Relaxed point defects in Sb4Te2S (R-3m)

Each is one defect in a periodic cell, named by the atoms that it adds and removes. Nearby atoms may have rearranged, and its site needn't be the most stable one. Unless it was free, the lattice is the bulk crystal's, which may come from another functional.

One Sb vacancy (S9Sb35Te18), relaxed in r2SCAN+rVV10:
62
Lattice="12.5791 0 0 -6.2896 -10.8939 0 16.7722 9.6834 -13.9817" pbc="T T T"
S 10.554 -1.169 -13.969
S 18.766 -1.15 -13.974
S 16.674 2.364 -13.966
S 14.677 5.933 -13.974
Sb 12.595 0.009 -12.374
Sb 16.758 0.006 -12.379
Sb 20.977 -0.025 -12.45
Sb 14.674 3.616 -12.379
Sb 18.835 3.612 -12.362
Sb 23.097 3.621 -12.388
Sb 16.756 7.286 -12.45
Sb 20.974 7.298 -12.388
Sb 25.173 7.271 -12.435
Te 12.57 -2.451 -10.657
Te 8.389 -2.419 -10.675
Te 10.452 1.217 -10.657
Te 20.978 4.849 -10.71
Te 16.787 -2.468 -10.646
Te 18.916 1.215 -10.637
Te 12.545 4.878 -10.646
Te 16.8 4.881 -10.637
Te 14.66 1.201 -10.523
Sb 10.485 -1.209 -7.802
Sb 14.678 -1.236 -7.761
Sb 12.558 2.436 -7.761
Sb 16.783 2.427 -7.81
Sb 8.368 -4.827 -7.745
Sb 12.609 -4.831 -7.713
Sb 6.294 -1.234 -7.745
Sb 8.41 2.442 -7.713
Sb 4.191 -4.843 -7.588
Sb 10.482 -3.618 -6.209
Sb 8.397 -0.007 -6.209
Sb 12.579 0 -6.229
Sb 16.769 0.013 -6.225
Sb 14.685 3.622 -6.225
Sb 18.858 3.625 -6.184
Sb 6.325 -3.611 -6.099
Sb 14.648 -3.599 -6.081
Sb 10.497 3.592 -6.081
Te 2.097 -6.052 -3.438
Te 6.296 -6.054 -3.429
Te 10.486 -6.021 -3.442
Te 4.194 -2.414 -3.429
Te 8.476 -2.369 -3.368
Te 12.505 -2.375 -3.368
Te 10.485 1.123 -3.368
Te 6.318 1.198 -3.442
Te 14.653 1.197 -3.44
Sb 2.174 -8.546 -1.747
Sb 6.214 -8.544 -1.75
Sb 4.191 -4.843 -1.736
Sb -0.024 -4.739 -1.747
Sb 8.425 -4.734 -1.747
Sb 1.997 -1.24 -1.75
Sb 6.403 -1.23 -1.747
Sb -2.095 -8.472 -1.618
S 4.192 -7.293 -0.069
S 2.07 -3.617 -0.069
S 6.322 -3.612 -0.064
S -2.072 -10.776 0.001
S -4.079 -7.3 0.001

One Te vacancy (S9Sb36Te17), relaxed in r2SCAN+rVV10:
62
Lattice="12.5791 0 0 -6.2896 -10.8939 0 16.7722 9.6834 -13.9817" pbc="T T T"
S 16.786 2.527 -13.967
S 25.102 2.456 -13.965
S 19.679 -1.12 -13.313
Sb 14.667 3.725 -12.358
Sb 20.902 7.241 -12.407
Sb 16.658 7.465 -12.4
Sb 12.507 0.069 -12.301
Sb 25.175 7.333 -12.293
Sb 16.908 0.067 -12.183
Sb 23.051 3.557 -12.241
Sb 18.809 3.671 -12.237
Sb 8.236 -1.789 -11.175
Te 10.399 1.15 -10.674
Te 14.699 1.217 -10.653
Te 12.49 -2.382 -10.64
Te 16.768 -2.4 -10.604
Te 12.544 4.83 -10.588
Te 20.948 4.863 -10.557
Te 16.674 4.99 -10.606
Te 18.848 1.309 -10.512
Sb 16.769 2.404 -7.971
Sb 12.531 2.386 -7.894
Sb 4.203 -4.835 -7.759
Sb 8.355 -4.805 -7.842
Sb 12.556 -4.826 -7.799
Sb 6.278 -1.213 -7.796
Sb 10.416 -1.228 -7.792
Sb 14.658 -1.229 -7.804
Sb 8.371 2.41 -7.809
Sb 14.653 3.623 -6.385
Sb 12.543 -0.007 -6.276
Sb 16.753 0.049 -6.289
Sb 10.488 3.604 -6.263
Sb 18.805 3.605 -6.312
Sb 6.294 -3.615 -6.196
Sb 10.445 -3.646 -6.223
Sb 14.657 -3.638 -6.217
Sb 8.348 0.012 -6.203
Te 4.281 -2.371 -3.468
Te 12.58 -2.433 -3.454
Te 2.016 -6.153 -3.406
Te 6.333 -6.075 -3.43
Te 8.418 -2.393 -3.368
Te 14.661 1.265 -3.357
Te 10.455 -6.057 -3.33
Te 6.279 1.237 -3.35
Te 10.484 1.234 -3.341
Sb -0.017 -4.84 -1.665
Sb 8.355 -4.814 -1.667
Sb 6.198 -1.225 -1.714
Sb -2.084 -8.504 -1.613
Sb 6.29 -8.388 -1.64
Sb 2.171 -8.35 -1.567
Sb 4.19 -4.839 -1.562
Sb 2.112 -1.162 -1.647
Sb 10.599 -1.188 -1.624
S 4.11 -7.105 -0.098
S 6.046 -3.692 -0.099
S 0.156 -0.067 -0.142
S 4.116 -0.08 -0.094
S 2.239 -3.657 -0.032
S 10.486 -3.667 -0.05

One S vacancy (S8Sb36Te18), relaxed in r2SCAN+rVV10:
62
Lattice="12.5791 0 0 -6.2896 -10.8939 0 16.7722 9.6834 -13.9817" pbc="T T T"
S 18.864 -1.205 -13.979
S 16.787 2.429 -13.971
S 14.678 6.045 -13.979
Sb 12.539 -0.023 -12.43
Sb 16.775 0.004 -12.358
Sb 20.999 -0.02 -12.427
Sb 14.681 3.631 -12.358
Sb 16.772 7.301 -12.427
Sb 18.863 3.628 -12.349
Sb 23.059 3.631 -12.34
Sb 20.963 7.26 -12.34
Sb 25.16 7.264 -12.345
Te 8.411 -2.406 -10.671
Te 12.552 -2.404 -10.663
Te 10.483 1.178 -10.663
Te 14.657 1.2 -10.656
Te 16.775 -2.416 -10.616
Te 18.881 1.193 -10.645
Te 12.585 4.842 -10.616
Te 20.966 4.842 -10.605
Te 16.764 4.861 -10.645
Sb 16.774 2.422 -7.855
Sb 12.58 -4.828 -7.787
Sb 10.477 -1.214 -7.763
Sb 14.674 -1.218 -7.788
Sb 8.398 2.415 -7.787
Sb 12.572 2.424 -7.788
Sb 4.201 -4.837 -7.734
Sb 8.372 -4.825 -7.746
Sb 6.297 -1.231 -7.746
Sb 10.49 -3.634 -6.194
Sb 14.664 -3.625 -6.195
Sb 8.387 0.008 -6.194
Sb 12.585 0.003 -6.219
Sb 16.765 0.02 -6.236
Sb 10.482 3.618 -6.195
Sb 14.69 3.615 -6.236
Sb 18.861 3.627 -6.248
Sb 6.287 -3.633 -6.126
Te 2.096 -6.053 -3.377
Te 10.477 -6.053 -3.366
Te 6.287 1.206 -3.366
Te 6.298 -6.072 -3.336
Te 4.18 -2.404 -3.336
Te 8.405 -2.41 -3.326
Te 12.579 -2.389 -3.319
Te 10.51 1.194 -3.319
Te 14.651 1.196 -3.311
Sb -2.098 -8.474 -1.637
Sb 2.098 -8.471 -1.642
Sb 6.29 -8.512 -1.555
Sb 0.003 -4.841 -1.642
Sb 4.198 -4.839 -1.632
Sb 8.381 -4.842 -1.624
Sb 2.063 -1.191 -1.555
Sb 6.287 -1.215 -1.624
Sb 10.523 -1.187 -1.552
S 8.384 -7.256 -0.002
S 4.181 -7.242 0
S 2.108 -3.652 0
S 6.275 -3.64 -0.01
S 4.198 -0.005 -0.002
